Relaxed surfaces of Al5Ir10Be10Au18Cu2 (I4/m)

Miller indices refer to the conventional cell with roughly a = 6.5 Å, c = 29.7 Å. A slab's termination, or an adsorbate's site, needn't be the most stable one. Unless it was free, the lattice is the bulk crystal's, which may come from another functional.

A (001) slab (5 Al, 18 Au, 10 Be, 2 Cu and 10 Ir atoms), relaxed in r2SCAN with the first 25 atoms held:
45
Lattice="6.4811 0 0 0 6.4811 0 0 0 27.0747" pbc="T T F"
Au 0 0 5.895
Au 2.594 1.296 5.891
Au 5.185 2.594 5.891
Au 1.296 3.887 5.891
Au 3.887 5.185 5.891
Be 4.538 0.647 7.427
Be 0.647 1.944 7.427
Be 3.241 3.241 7.425
Be 5.834 4.538 7.427
Be 1.944 5.834 7.427
Ir 0 0 8.732
Ir 2.593 1.296 8.728
Ir 5.185 2.593 8.728
Ir 1.296 3.889 8.728
Ir 3.889 5.185 8.728
Al 4.536 0.648 10.261
Al 0.648 1.945 10.261
Al 3.241 3.241 10.261
Al 5.833 4.536 10.261
Al 1.945 5.833 10.261
Ir 0 0 11.798
Ir 2.594 1.296 11.804
Ir 5.185 2.594 11.804
Ir 1.296 3.887 11.804
Ir 3.887 5.185 11.804
Be 4.535 0.652 13.036
Be 0.652 1.946 13.036
Be 3.241 3.241 13.046
Be 5.829 4.535 13.036
Be 1.946 5.829 13.036
Au 0 0 14.576
Au 2.607 1.314 14.616
Au 5.167 2.607 14.616
Au 1.314 3.874 14.616
Au 3.874 5.167 14.616
Au 4.538 0.683 16.681
Au 0.683 1.943 16.681
Cu 3.241 3.241 16.681
Au 5.798 4.538 16.681
Au 1.943 5.798 16.681
Cu 0 0 18.377
Au 2.592 1.328 18.64
Au 5.153 2.592 18.64
Au 1.328 3.889 18.64
Au 3.889 5.153 18.64

A (001) slab with H added as an adsorbate (5 Al, 18 Au, 10 Be, 2 Cu, 1 H and 10 Ir atoms), relaxed in r2SCAN with the first 20 atoms held:
46
Lattice="6.4811 0 0 0 6.4811 0 0 0 27.0747" pbc="T T F"
Au 2.592 1.328 5.937
Au 5.153 2.592 5.937
Au 1.328 3.889 5.937
Au 3.889 5.153 5.937
Cu 0 0 6.199
Au 4.538 0.684 7.895
Au 0.684 1.943 7.895
Cu 3.241 3.241 7.897
Au 5.797 4.538 7.895
Au 1.943 5.797 7.895
Au 0 0 9.995
Au 2.603 1.314 9.963
Au 5.167 2.603 9.963
Au 1.314 3.878 9.963
Au 3.878 5.167 9.963
Be 4.537 0.651 11.543
Be 0.651 1.944 11.543
Be 3.241 3.241 11.533
Be 5.83 4.537 11.543
Be 1.944 5.83 11.543
Ir 0 0 12.773
Ir 2.592 1.296 12.772
Ir 5.185 2.592 12.766
Ir 1.296 3.889 12.766
Ir 3.889 5.185 12.772
Al 4.533 0.646 14.335
Al 0.649 1.945 14.332
Al 3.241 3.241 14.334
Al 5.832 4.536 14.332
Al 1.948 5.835 14.335
Ir 0 0 15.86
Ir 2.592 1.304 15.883
Ir 5.189 2.587 15.854
Ir 1.292 3.894 15.854
Ir 3.889 5.177 15.883
Be 4.539 0.66 17.1
Be 1.943 5.821 17.1
Be 0.662 1.949 17.164
Be 3.241 3.241 17.182
Be 5.819 4.532 17.164
Au 0 0 18.668
Au 2.621 1.265 18.745
Au 5.185 2.66 18.701
Au 1.296 3.821 18.701
Au 3.86 5.216 18.745
H 3.241 0 19.878

A (001) slab with H added as an adsorbate (5 Al, 18 Au, 10 Be, 2 Cu, 1 H and 10 Ir atoms), relaxed in r2SCAN with the first 20 atoms held:
46
Lattice="6.4811 0 0 0 6.4811 0 0 0 27.0747" pbc="T T F"
Au 2.592 1.328 5.937
Au 5.153 2.592 5.937
Au 1.328 3.889 5.937
Au 3.889 5.153 5.937
Cu 0 0 6.199
Au 4.538 0.684 7.895
Au 0.684 1.943 7.895
Cu 3.241 3.241 7.897
Au 5.797 4.538 7.895
Au 1.943 5.797 7.895
Au 0 0 9.995
Au 2.603 1.314 9.963
Au 5.167 2.603 9.963
Au 1.314 3.878 9.963
Au 3.878 5.167 9.963
Be 4.537 0.651 11.543
Be 0.651 1.944 11.543
Be 3.241 3.241 11.533
Be 5.83 4.537 11.543
Be 1.944 5.83 11.543
Ir 0 0 12.785
Ir 2.593 1.296 12.766
Ir 5.185 2.593 12.766
Ir 1.296 3.888 12.766
Ir 3.888 5.185 12.766
Al 4.539 0.647 14.333
Al 0.647 1.942 14.333
Al 3.24 3.241 14.33
Al 5.834 4.539 14.333
Al 1.942 5.834 14.333
Ir 0 0 15.908
Ir 2.596 1.297 15.859
Ir 5.184 2.596 15.859
Ir 1.297 3.885 15.859
Ir 3.885 5.184 15.859
Be 4.532 0.643 17.127
Be 0.644 1.949 17.127
Be 5.837 4.532 17.127
Be 1.949 5.837 17.127
Be 3.24 3.24 17.171
Au 2.61 1.31 18.696
Au 5.169 2.609 18.696
Au 1.312 3.869 18.696
Au 3.871 5.167 18.696
Au 0 6.478 18.705
H -0.001 6.476 20.302

A (001) slab with H added as an adsorbate (5 Al, 18 Au, 10 Be, 2 Cu, 1 H and 10 Ir atoms), relaxed in r2SCAN with the first 25 atoms held:
46
Lattice="6.4811 0 0 0 6.4811 0 0 0 27.0747" pbc="T T F"
Au 0 0 5.895
Au 2.594 1.296 5.891
Au 5.185 2.594 5.891
Au 1.296 3.887 5.891
Au 3.887 5.185 5.891
Be 4.538 0.647 7.427
Be 0.647 1.944 7.427
Be 3.241 3.241 7.425
Be 5.834 4.538 7.427
Be 1.944 5.834 7.427
Ir 0 0 8.732
Ir 2.593 1.296 8.728
Ir 5.185 2.593 8.728
Ir 1.296 3.889 8.728
Ir 3.889 5.185 8.728
Al 4.536 0.648 10.261
Al 0.648 1.945 10.261
Al 3.241 3.241 10.261
Al 5.833 4.536 10.261
Al 1.945 5.833 10.261
Ir 0 0 11.798
Ir 2.594 1.296 11.804
Ir 5.185 2.594 11.804
Ir 1.296 3.887 11.804
Ir 3.887 5.185 11.804
Be 4.535 0.652 13.04
Be 0.651 1.947 13.03
Be 3.244 3.239 13.042
Be 5.829 4.536 13.037
Be 1.945 5.83 13.03
Au 6.46 0.012 14.577
Au 2.626 1.305 14.615
Au 5.157 2.621 14.622
Au 1.314 3.87 14.592
Au 3.888 5.165 14.614
Au 1.941 5.78 16.644
Au 4.518 0.674 16.732
Au 0.684 1.952 16.651
Cu 3.221 3.213 16.692
Au 5.803 4.575 16.714
Cu 0.033 0.021 18.459
Au 5.062 2.6 18.621
Au 1.301 3.872 18.63
Au 3.854 5.137 18.659
Au 2.585 1.284 18.781
H 1.144 0.709 19.515

A (001) slab with O added as an adsorbate (5 Al, 18 Au, 10 Be, 2 Cu, 10 Ir and 1 O atoms), relaxed in r2SCAN with the first 20 atoms held:
46
Lattice="6.4811 0 0 0 6.4811 0 0 0 27.0747" pbc="T T F"
Au 2.592 1.328 5.937
Au 5.153 2.592 5.937
Au 1.328 3.889 5.937
Au 3.889 5.153 5.937
Cu 0 0 6.199
Au 4.538 0.684 7.895
Au 0.684 1.943 7.895
Cu 3.241 3.241 7.897
Au 5.797 4.538 7.895
Au 1.943 5.797 7.895
Au 0 0 9.995
Au 2.603 1.314 9.963
Au 5.167 2.603 9.963
Au 1.314 3.878 9.963
Au 3.878 5.167 9.963
Be 4.537 0.651 11.543
Be 0.651 1.944 11.543
Be 3.241 3.241 11.533
Be 5.83 4.537 11.543
Be 1.944 5.83 11.543
Ir 2.593 1.295 12.759
Ir 5.186 2.592 12.769
Ir 1.297 3.89 12.776
Ir 3.886 5.185 12.772
Ir 0.001 6.479 12.773
Al 4.531 0.639 14.335
Al 0.667 1.947 14.338
Al 3.229 3.238 14.34
Al 5.833 4.542 14.344
Al 1.943 5.831 14.352
Ir 5.19 2.589 15.835
Ir 0.004 0.001 15.887
Ir 2.596 1.293 15.905
Ir 1.292 3.899 15.922
Ir 3.875 5.182 15.889
Be 4.539 0.654 17.082
Be 0.635 1.915 17.086
Be 3.325 3.189 17.099
Be 5.814 4.547 17.133
Be 1.872 5.924 17.293
Au 1.635 3.338 18.724
Au 6.083 0.058 18.777
Au 5.51 2.747 18.768
Au 3.916 4.897 18.769
O 1.779 6.079 18.81
Au 3.374 1.214 19.05

A (001) slab (5 Al, 18 Au, 10 Be, 2 Cu and 10 Ir atoms), relaxed in r2SCAN with the first 20 atoms held:
45
Lattice="6.4811 0 0 0 6.4811 0 0 0 27.0747" pbc="T T F"
Au 2.592 1.328 5.937
Au 5.153 2.592 5.937
Au 1.328 3.889 5.937
Au 3.889 5.153 5.937
Cu 0 0 6.199
Au 4.538 0.684 7.895
Au 0.684 1.943 7.895
Cu 3.241 3.241 7.897
Au 5.797 4.538 7.895
Au 1.943 5.797 7.895
Au 0 0 9.995
Au 2.603 1.314 9.963
Au 5.167 2.603 9.963
Au 1.314 3.878 9.963
Au 3.878 5.167 9.963
Be 4.537 0.651 11.543
Be 0.651 1.944 11.543
Be 3.241 3.241 11.533
Be 5.83 4.537 11.543
Be 1.944 5.83 11.543
Ir 0 0 12.77
Ir 2.593 1.296 12.767
Ir 5.185 2.593 12.767
Ir 1.296 3.888 12.767
Ir 3.889 5.185 12.766
Al 4.537 0.649 14.335
Al 0.649 1.945 14.335
Al 3.241 3.241 14.335
Al 5.833 4.536 14.335
Al 1.946 5.832 14.335
Ir 0 0 15.86
Ir 2.593 1.296 15.865
Ir 5.185 2.593 15.865
Ir 1.296 3.889 15.865
Ir 3.889 5.186 15.865
Be 4.542 0.648 17.153
Be 0.65 1.942 17.153
Be 3.242 3.24 17.154
Be 5.835 4.54 17.152
Be 1.944 5.834 17.152
Au 0.006 0 18.708
Au 2.597 1.297 18.709
Au 5.188 2.593 18.709
Au 1.3 3.889 18.709
Au 3.893 5.185 18.709
